Relaxed structures from a DFT study of a free-standing (100) film of 6 cation layers cut from monoclinic (P21/c) HfO2; bare

They can include metastable forms, forms that only their symmetry keeps from distorting, and reference structures, such as a clean host or a free molecule. Many lattices were held, and may come from another functional. Learned potentials proposed many of the starting structures, and made any amorphous part.

A film (12 Hf and 24 O atoms), relaxed in r2SCAN+rVV10:
36
Lattice="5.1829 0 0 0 5.2489 0 0 0 28.2" pbc="T T F"
O 0.917 1.197 6.988
O 1.69 3.821 6.988
Hf 2.239 0.179 8.007
Hf 0.368 2.803 8.007
O 3.825 1.482 8.758
O 3.965 4.107 8.758
O 1.336 1.632 9.441
O 1.271 4.257 9.441
Hf 4.934 0.276 10.196
Hf 2.856 2.901 10.196
O 4.37 2.048 11.216
O 3.42 4.672 11.216
O 0.815 0.217 11.967
O 1.791 2.842 11.967
Hf 0.238 1.996 12.983
Hf 2.369 4.621 12.983
O 3.848 0.665 13.827
O 3.942 3.29 13.827
O 1.351 0.778 14.373
O 1.257 3.402 14.373
Hf 2.829 2.072 15.217
Hf 4.96 4.696 15.217
O 4.384 1.228 16.233
O 3.407 3.852 16.233
O 1.779 2.021 16.984
O 0.828 4.645 16.985
Hf 0.264 1.168 18.004
Hf 2.343 3.793 18.004
O 3.927 2.437 18.759
O 3.863 5.062 18.759
O 1.233 2.587 19.442
O 1.373 5.212 19.442
Hf 2.959 1.266 20.193
Hf 4.831 3.891 20.193
O 4.281 0.248 21.212
O 3.508 2.873 21.211

A film (12 Hf and 24 O atoms), relaxed in r2SCAN+rVV10:
36
Lattice="5.1829 0 0 0 5.2489 0 0 0 28.3" pbc="T T F"
O 1.618 1.863 7.022
O 0.997 4.488 7.023
Hf 2.248 0.332 8.069
Hf 0.369 2.956 8.07
O 3.948 1.582 8.801
O 3.852 4.207 8.802
O 1.359 1.572 9.519
O 1.258 4.197 9.519
Hf 4.94 0.303 10.262
Hf 2.858 2.928 10.262
O 4.371 2.054 11.288
O 3.428 4.679 11.289
O 0.818 0.221 12.035
O 1.797 2.846 12.034
Hf 0.243 2.002 13.052
Hf 2.372 4.627 13.052
O 3.852 0.672 13.895
O 3.947 3.296 13.895
O 1.355 0.784 14.441
O 1.261 3.408 14.441
Hf 2.834 2.079 15.284
Hf 4.964 4.703 15.284
O 4.389 1.236 16.299
O 3.41 3.86 16.3
O 1.783 2.028 17.051
O 0.831 4.652 17.051
Hf 0.269 1.176 18.07
Hf 2.347 3.801 18.07
O 3.932 2.445 18.825
O 3.866 5.07 18.825
O 1.238 2.595 19.508
O 1.377 5.22 19.508
Hf 2.963 1.274 20.259
Hf 4.835 3.899 20.259
O 4.285 0.256 21.278
O 3.513 2.881 21.277

A film (12 Hf and 24 O atoms), relaxed in r2SCAN+rVV10:
36
Lattice="5.1829 0 0 0 5.2489 0 0 0 28.3" pbc="T T F"
O 1.607 1.867 7.005
O 0.984 4.491 7.006
Hf 2.235 0.335 8.052
Hf 0.356 2.959 8.052
O 3.936 1.585 8.784
O 3.839 4.21 8.784
O 1.346 1.575 9.501
O 1.245 4.199 9.502
Hf 4.928 0.306 10.244
Hf 2.846 2.93 10.244
O 4.359 2.058 11.27
O 3.416 4.682 11.271
O 0.805 0.223 12.017
O 1.785 2.848 12.016
Hf 0.232 2.005 13.034
Hf 2.36 4.63 13.034
O 3.84 0.675 13.878
O 3.934 3.3 13.878
O 1.343 0.787 14.422
O 1.249 3.411 14.422
Hf 2.823 2.082 15.266
Hf 4.951 4.706 15.266
O 4.378 1.24 16.283
O 3.398 3.864 16.283
O 1.767 2.03 17.029
O 0.824 4.655 17.03
Hf 0.255 1.157 18.056
Hf 2.337 3.782 18.056
O 3.938 2.513 18.798
O 3.837 5.137 18.799
O 1.344 2.502 19.516
O 1.248 5.126 19.516
Hf 2.948 1.128 20.248
Hf 4.827 3.753 20.248
O 4.199 2.221 21.294
O 3.577 4.846 21.295
